Relaxed structures from a DFT study of Cd on Si's site in Si (Fd-3m)

They can include metastable forms, forms that only their symmetry keeps from distorting, and reference structures, such as a clean host or a free molecule. Many lattices were held, and may come from another functional. Learned potentials proposed many of the starting structures, and made any amorphous part.

A supercell with the defect (1 Cd and 215 Si atoms, charge -1, net moment 1 μB), relaxed in HSE06:
216
Lattice="16.3327 0 0 0 0 16.3327 0 -16.3327 0" pbc="T T T"
Si 0.682 -15.652 0.677
Si 11.572 -15.654 0.674
Si 6.14 -15.649 0.69
Si 3.405 -12.926 0.682
Si 8.851 -12.93 0.677
Si 14.292 -12.933 0.674
Si 0.682 -10.201 0.685
Si 6.126 -10.208 0.681
Si 11.57 -10.211 0.676
Si 3.402 -7.483 0.682
Si 8.847 -7.486 0.68
Si 14.289 -7.501 0.688
Si 0.681 -4.766 0.681
Si 6.122 -4.763 0.682
Si 11.567 -4.766 0.681
Si 3.404 -2.042 0.681
Si 8.838 -2.044 0.689
Si 14.291 -2.043 0.677
Si 4.768 -14.288 2.04
Si 10.211 -14.291 2.035
Si 15.653 -14.291 2.038
Si 2.045 -11.564 2.042
Si 7.488 -11.569 2.04
Si 12.931 -11.571 2.035
Si 4.764 -8.845 2.042
Si 10.209 -8.849 2.04
Si 15.652 -8.845 2.043
Si 2.041 -6.122 2.044
Si 7.484 -6.124 2.042
Si 12.928 -6.129 2.04
Si 4.761 -3.403 2.044
Si 10.205 -3.405 2.041
Si 15.652 -3.404 2.039
Si 2.043 -0.68 2.04
Si 7.484 -0.681 2.043
Si 12.93 -0.681 2.038
Si 14.289 -15.65 3.399
Si 3.404 -15.649 3.398
Si 8.837 -15.649 3.388
Si 0.681 -12.925 3.398
Si 6.124 -12.927 3.404
Si 11.569 -12.93 3.397
Si 3.403 -10.204 3.406
Si 8.847 -10.208 3.402
Si 14.289 -10.199 3.39
Si 0.681 -7.487 3.402
Si 6.123 -7.484 3.404
Si 11.567 -7.486 3.403
Si 3.4 -4.761 3.407
Si 8.845 -4.764 3.405
Si 14.288 -4.765 3.398
Si 0.678 -2.04 3.4
Si 6.128 -2.042 3.399
Si 11.565 -2.042 3.397
Si 15.651 -11.547 4.74
Si 10.183 -0.681 4.737
Si 2.041 -14.289 4.76
Si 7.487 -14.288 4.761
Si 12.927 -14.288 4.76
Si 4.762 -11.567 4.766
Si 10.209 -11.569 4.761
Si 2.041 -8.843 4.768
Si 7.485 -8.846 4.764
Si 12.928 -8.847 4.762
Si 4.76 -6.122 4.767
Si 10.207 -6.124 4.766
Si 15.647 -6.131 4.756
Si 2.037 -3.396 4.768
Si 7.482 -3.402 4.767
Si 12.928 -3.403 4.759
Si 4.776 -0.674 4.751
Si 15.651 -0.678 4.76
Si 11.531 -15.656 6.086
Si 0.672 -15.64 6.118
Si 6.128 -15.649 6.123
Si 3.401 -12.93 6.126
Si 8.846 -12.927 6.123
Si 14.297 -12.899 6.09
Si 0.681 -10.209 6.125
Si 6.122 -10.205 6.125
Si 11.568 -10.208 6.124
Si 3.399 -7.479 6.129
Si 8.845 -7.484 6.125
Si 14.288 -7.487 6.126
Si 0.671 -4.769 6.117
Si 6.12 -4.762 6.128
Si 11.569 -4.762 6.126
Si 3.419 -2.032 6.108
Si 8.847 -2.043 6.123
Si 14.277 -2.031 6.118
Si 15.63 -14.257 7.446
Si 12.883 -0.661 7.439
Si 4.767 -14.289 7.487
Si 10.207 -14.29 7.48
Si 2.036 -11.576 7.492
Si 7.485 -11.565 7.483
Si 12.93 -11.571 7.481
Si 4.759 -8.844 7.487
Si 10.208 -8.846 7.484
Si 15.651 -8.848 7.486
Si 2.034 -6.117 7.492
Si 7.483 -6.122 7.486
Si 12.931 -6.122 7.489
Si 4.759 -3.396 7.49
Si 10.211 -3.399 7.491
Si 15.633 -3.406 7.475
Si 2.066 -0.657 7.46
Si 7.487 -0.68 7.485
Si 14.228 -15.601 8.709
Si 0.789 -2.125 8.733
Si 8.85 -15.652 8.846
Si 0.679 -12.946 8.85
Si 6.129 -12.925 8.847
Si 11.56 -12.924 8.85
Si 3.403 -10.209 8.847
Si 8.842 -10.202 8.845
Si 14.292 -10.213 8.847
Si 6.125 -7.487 8.846
Si 11.567 -7.488 8.848
Si 8.847 -4.766 8.847
Si 6.127 -2.039 8.849
Si 11.579 -2.041 8.849
Si 3.407 -15.639 8.857
Si 0.677 -7.486 8.85
Si 3.408 -4.767 8.857
Si 14.28 -4.758 8.862
Si 2.081 -14.256 10.232
Si 7.488 -14.291 10.207
Si 12.934 -14.3 10.172
Si 10.201 -11.561 10.203
Si 15.655 -11.577 10.206
Si 4.787 -11.546 10.209
Si 2.041 -8.849 10.209
Si 7.484 -8.845 10.208
Si 12.931 -8.849 10.207
Si 4.769 -6.129 10.213
Si 10.186 -6.148 10.21
Si 15.649 -6.123 10.21
Si 2.048 -3.403 10.226
Si 7.488 -3.404 10.208
Si 12.892 -3.435 10.237
Si 4.766 -0.678 10.21
Si 10.213 -0.683 10.206
Cd 15.607 -0.644 10.256
Si 11.593 -15.667 11.559
Si 0.815 -15.598 11.635
Si 6.128 -15.65 11.572
Si 14.306 -12.961 11.555
Si 3.437 -12.899 11.564
Si 8.854 -12.934 11.568
Si 0.681 -10.213 11.569
Si 6.137 -10.199 11.571
Si 11.575 -10.216 11.568
Si 3.401 -7.487 11.572
Si 8.839 -7.5 11.571
Si 14.289 -7.487 11.571
Si 0.665 -4.758 11.58
Si 6.128 -4.765 11.572
Si 11.536 -4.796 11.564
Si 14.216 -2.154 11.644
Si 3.406 -2.029 11.583
Si 8.851 -2.043 11.569
Si 4.767 -14.288 12.933
Si 10.223 -14.303 12.918
Si 15.689 -14.296 12.931
Si 2.046 -11.571 12.931
Si 7.493 -11.571 12.929
Si 12.944 -11.588 12.916
Si 10.212 -8.854 12.928
Si 4.766 -8.847 12.932
Si 15.653 -8.849 12.929
Si 2.038 -6.122 12.929
Si 7.487 -6.129 12.932
Si 12.927 -6.126 12.932
Si 4.767 -3.402 12.931
Si 10.207 -3.407 12.933
Si 7.49 -0.682 12.93
Si 12.915 -0.717 12.946
Si 15.623 -3.435 12.969
Si 2.087 -0.658 12.978
Si 3.442 -15.655 14.33
Si 8.854 -15.654 14.288
Si 14.301 -15.666 14.268
Si 0.678 -12.921 14.302
Si 6.13 -12.93 14.291
Si 11.577 -12.938 14.284
Si 3.403 -10.208 14.292
Si 8.851 -10.211 14.291
Si 14.293 -10.216 14.285
Si 0.679 -7.487 14.293
Si 6.124 -7.485 14.293
Si 11.571 -7.491 14.29
Si 3.401 -4.761 14.291
Si 8.846 -4.766 14.292
Si 14.296 -4.796 14.324
Si 0.679 -2.041 14.281
Si 6.129 -2.042 14.294
Si 11.548 -2.04 14.312
Si 7.493 -14.291 15.649
Si 12.942 -14.303 15.638
Si 10.214 -11.574 15.646
Si 12.932 -8.854 15.647
Si 2.037 -3.399 15.649
Si 15.654 -0.683 15.647
Si 2.048 -14.289 15.654
Si 4.767 -11.568 15.65
Si 15.657 -11.56 15.661
Si 2.044 -8.845 15.652
Si 7.488 -8.848 15.651
Si 4.762 -6.123 15.653
Si 10.209 -6.128 15.65
Si 15.65 -6.148 15.674
Si 7.486 -3.406 15.654
Si 12.927 -3.407 15.653
Si 4.79 -0.681 15.677
Si 10.193 -0.685 15.668
